Relaxed surfaces of FeGaCu (P63/mmc)

Miller indices refer to the conventional cell with roughly a = 4.1 Å, c = 5.2 Å. A slab's termination, or an adsorbate's site, needn't be the most stable one. Unless it was free, the lattice is the bulk crystal's, which may come from another functional.

A (10-12) slab (24 Cu, 24 Fe and 24 Ga atoms), relaxed in r2SCAN:
72
Lattice="8.4327 0 0 0 8.697 0 0 0 25.1762" pbc="T T F"
Ga 4.196 4.343 7.137
Ga 8.412 4.343 7.137
Cu 2.098 0.013 7.26
Cu 6.314 0.013 7.26
Fe 2.106 5.937 7.444
Fe 6.322 5.937 7.444
Ga 4.205 7.503 7.415
Ga 8.421 7.503 7.415
Fe 4.207 1.608 7.481
Fe 8.423 1.608 7.481
Cu 2.089 3.197 7.559
Cu 6.305 3.197 7.559
Ga 2.132 1.434 9.22
Ga 6.348 1.434 9.22
Cu 0.021 5.798 9.231
Cu 4.237 5.798 9.231
Fe 0.007 3.04 9.492
Fe 4.223 3.04 9.492
Fe 2.128 7.363 9.479
Fe 6.344 7.363 9.479
Cu 0.034 0.297 9.678
Cu 4.25 0.297 9.678
Ga 2.124 4.694 9.732
Ga 6.34 4.694 9.732
Cu 2.093 2.899 11.298
Cu 6.31 2.899 11.298
Ga 4.203 7.247 11.295
Ga 8.419 7.247 11.295
Fe 2.097 0.21 11.541
Fe 6.313 0.21 11.541
Fe 0.005 4.566 11.561
Fe 4.221 4.566 11.561
Ga 4.2 1.866 11.799
Ga 8.417 1.866 11.799
Cu 2.093 6.216 11.818
Cu 6.309 6.216 11.818
Cu 0.015 0.065 13.358
Cu 4.232 0.065 13.358
Ga 2.124 4.415 13.377
Ga 6.341 4.415 13.377
Fe 2.103 1.716 13.615
Fe 6.319 1.716 13.615
Fe 0.011 6.072 13.635
Fe 4.228 6.072 13.635
Cu 0.015 3.383 13.878
Cu 4.231 3.383 13.878
Ga 2.122 7.732 13.881
Ga 6.338 7.732 13.881
Ga 4.201 1.587 15.445
Ga 8.417 1.587 15.445
Cu 2.074 5.984 15.498
Cu 6.291 5.984 15.498
Fe 2.101 3.242 15.684
Fe 6.318 3.242 15.684
Fe 4.197 7.615 15.698
Fe 8.413 7.615 15.698
Cu 2.087 0.484 15.946
Cu 6.304 0.484 15.946
Ga 4.193 4.847 15.956
Ga 8.409 4.847 15.956
Cu 0.019 3.085 17.618
Cu 4.235 3.085 17.618
Fe 0.002 0.344 17.732
Fe 4.219 0.344 17.732
Fe 2.118 4.673 17.695
Fe 6.334 4.673 17.695
Ga 2.12 7.475 17.761
Ga 6.336 7.475 17.761
Cu 0.01 6.268 17.916
Cu 4.227 6.268 17.916
Ga 2.129 1.938 18.039
Ga 6.345 1.938 18.039

A (11-20) slab (16 Cu, 16 Fe and 16 Ga atoms), relaxed in r2SCAN:
48
Lattice="5.1394 0 0 0 7.016 0 0 0 28.9193" pbc="T T F"
Ga 1.285 2.217 6.959
Cu 3.855 2.342 7.017
Cu 1.285 4.674 7.017
Ga 3.855 4.799 6.959
Fe 0 0 7.275
Fe 2.57 0 7.275
Fe 0 3.508 9.137
Fe 2.57 3.508 9.137
Cu 1.285 1.21 9.22
Ga 3.855 1.205 9.176
Ga 1.285 5.811 9.176
Cu 3.855 5.806 9.22
Fe 0 0 11.307
Fe 2.57 0 11.307
Ga 1.285 2.334 11.303
Cu 3.855 2.311 11.286
Cu 1.285 4.705 11.286
Ga 3.855 4.682 11.303
Cu 1.285 1.176 13.398
Ga 3.855 1.201 13.416
Fe 0 3.508 13.39
Fe 2.57 3.508 13.39
Ga 1.285 5.815 13.416
Cu 3.855 5.84 13.398
Fe 0 0 15.529
Fe 2.57 0 15.529
Ga 1.285 2.307 15.503
Cu 3.855 2.332 15.521
Cu 1.285 4.684 15.521
Ga 3.855 4.709 15.503
Cu 1.285 1.197 17.633
Ga 3.855 1.174 17.616
Fe 0 3.508 17.612
Fe 2.57 3.508 17.612
Ga 1.285 5.842 17.616
Cu 3.855 5.819 17.633
Ga 1.285 2.303 19.744
Cu 3.855 2.298 19.699
Cu 1.285 4.718 19.699
Ga 3.855 4.713 19.744
Fe 0 0 19.782
Fe 2.57 0 19.782
Fe 0 3.508 21.644
Fe 2.57 3.508 21.644
Cu 1.285 1.166 21.902
Cu 3.855 5.85 21.902
Ga 3.855 1.291 21.96
Ga 1.285 5.725 21.96

A (10-10) slab (16 Cu, 16 Fe and 16 Ga atoms, net moment 0.1 μB), relaxed in r2SCAN with the first 20 atoms held:
48
Lattice="5.1394 0 0 0 8.4327 0 0 0 28.1772" pbc="T T F"
Ga 1.285 0.011 11.708
Ga 1.285 4.227 11.708
Cu 3.855 4.207 11.714
Cu 3.855 8.424 11.714
Fe 0 2.118 12.9
Fe 2.57 2.118 12.9
Fe 0 6.334 12.9
Fe 2.57 6.334 12.9
Ga 3.855 0.011 14.091
Cu 1.285 4.207 14.086
Ga 3.855 4.227 14.091
Cu 1.285 8.424 14.086
Ga 1.285 2.097 15.216
Cu 3.855 2.117 15.222
Ga 1.285 6.314 15.216
Cu 3.855 6.333 15.222
Fe 0 4.207 16.408
Fe 2.57 4.207 16.408
Fe 0 8.423 16.408
Fe 2.57 8.423 16.408
Ga 3.855 4.165 7.246
Cu 1.285 4.177 7.283
Ga 1.285 1.876 8.092
Cu 3.855 1.867 8.078
Ga 1.285 6.483 8.108
Cu 3.855 6.463 8.113
Fe 0.014 8.403 9.294
Fe 2.556 8.403 9.294
Fe 2.583 4.203 9.47
Fe 5.126 4.203 9.47
Cu 1.285 2.1 10.548
Ga 3.855 2.081 10.499
Ga 3.855 6.339 10.522
Cu 1.285 6.355 10.559
Ga 3.855 2.284 17.641
Ga 3.855 6.149 17.63
Cu 1.285 2.335 17.663
Cu 1.285 6.107 17.652
Ga 1.285 0.004 18.624
Cu 3.855 8.425 18.58
Cu 3.855 4.228 19.321
Ga 1.285 4.226 19.57
Fe 2.572 6.502 19.849
Fe 5.137 6.502 19.849
Fe 2.591 1.956 19.859
Fe 5.118 1.956 19.859
Cu 1.285 0.022 21.079
Ga 3.855 8.425 21.063

A (11-24) slab (24 Cu, 24 Fe and 24 Ga atoms), relaxed in r2SCAN:
72
Lattice="7.016 0 0 0 9.8755 0 0 0 26.2179" pbc="T T F"
Ga 5.887 4.667 7.102
Ga 1.128 9.605 7.102
Fe 6.946 2.225 7.229
Cu 1.247 4.529 7.235
Fe 0.07 7.163 7.229
Cu 5.768 9.466 7.235
Cu 2.273 1.648 8.042
Ga 4.63 1.597 7.985
Ga 2.386 6.534 7.986
Cu 4.743 6.587 8.041
Fe 3.583 4.069 8.183
Fe 3.432 9.007 8.184
Fe 6.974 0.938 9.306
Cu 5.829 3.34 9.302
Fe 0.042 5.876 9.306
Cu 1.187 8.278 9.302
Ga 1.217 3.357 9.355
Ga 5.799 8.295 9.355
Ga 2.276 0.303 10.296
Cu 4.659 0.307 10.319
Fe 3.527 2.741 10.325
Cu 2.357 5.244 10.32
Ga 4.74 5.241 10.295
Fe 3.489 7.679 10.325
Cu 1.194 2.04 11.526
Ga 5.83 2.043 11.483
Fe 0.023 4.527 11.489
Ga 1.186 6.981 11.483
Cu 5.822 6.977 11.527
Fe 6.994 9.465 11.489
Fe 3.505 1.386 12.547
Ga 2.343 3.878 12.521
Cu 4.718 3.884 12.527
Fe 3.511 6.323 12.546
Cu 2.298 8.821 12.527
Ga 4.673 8.816 12.521
Ga 1.165 0.699 13.697
Cu 5.806 0.694 13.691
Fe 0.003 3.192 13.671
Cu 1.21 5.631 13.691
Ga 5.851 5.637 13.697
Fe 7.013 8.129 13.671
Fe 3.486 0.05 14.729
Cu 2.314 2.538 14.691
Ga 4.694 2.534 14.735
Fe 3.531 4.988 14.729
Ga 2.322 7.472 14.735
Cu 4.702 7.475 14.692
Fe 6.997 1.836 15.893
Ga 1.232 4.274 15.923
Cu 5.865 4.271 15.898
Fe 0.019 6.774 15.893
Cu 1.151 9.208 15.898
Ga 5.784 9.212 15.922
Ga 2.291 1.22 16.862
Cu 4.695 1.237 16.916
Fe 3.55 3.639 16.911
Cu 2.321 6.175 16.916
Ga 4.725 6.158 16.863
Fe 3.466 8.577 16.911
Fe 6.94 0.509 18.034
Fe 0.075 5.446 18.034
Cu 1.235 2.928 18.177
Ga 5.894 2.981 18.232
Ga 1.122 7.918 18.233
Cu 5.781 7.867 18.176
Cu 2.26 0.049 18.983
Fe 3.578 2.352 18.989
Cu 4.755 4.986 18.983
Fe 3.438 7.29 18.989
Ga 2.379 4.848 19.116
Ga 4.636 9.785 19.116

A (21-30) slab (16 Cu, 16 Fe and 16 Ga atoms), relaxed in r2SCAN:
48
Lattice="5.1394 0 0 0 10.9698 0 0 0 24.4627" pbc="T T F"
Cu 1.285 9.914 7.084
Ga 3.855 9.884 7.12
Fe 2.58 7.642 7.729
Fe 5.13 7.642 7.729
Cu 3.855 5.23 7.837
Ga 1.285 5.399 7.798
Ga 3.855 2.768 8.199
Cu 1.285 2.933 8.226
Fe 2.576 0.568 8.73
Fe 5.133 0.568 8.73
Cu 3.855 9.138 9.445
Ga 1.285 9.191 9.366
Ga 3.855 6.727 9.812
Cu 1.285 6.795 9.866
Fe 0.005 4.426 10.104
Fe 2.564 4.426 10.104
Ga 1.285 2.109 10.505
Cu 3.855 2.105 10.557
Cu 1.285 10.762 11.123
Ga 3.855 10.757 11.136
Fe 0.006 8.333 11.606
Fe 2.564 8.333 11.606
Ga 1.285 5.953 12.082
Cu 3.855 5.988 12.079
Cu 1.285 3.61 12.384
Ga 3.855 3.644 12.38
Fe 2.575 1.265 12.857
Fe 5.134 1.265 12.857
Ga 1.285 9.811 13.326
Cu 3.855 9.806 13.339
Cu 1.285 7.493 13.905
Ga 3.855 7.488 13.958
Fe 2.575 5.171 14.359
Fe 5.134 5.171 14.359
Cu 3.855 2.802 14.597
Ga 1.285 2.871 14.651
Cu 1.285 0.459 15.018
Ga 3.855 0.407 15.096
Fe 0.006 9.03 15.733
Fe 2.564 9.03 15.733
Cu 3.855 6.665 16.237
Ga 1.285 6.829 16.264
Cu 1.285 4.367 16.626
Fe 0.01 1.956 16.734
Fe 2.56 1.956 16.734
Ga 3.855 4.199 16.664
Ga 1.285 10.683 17.343
Cu 3.855 10.654 17.379
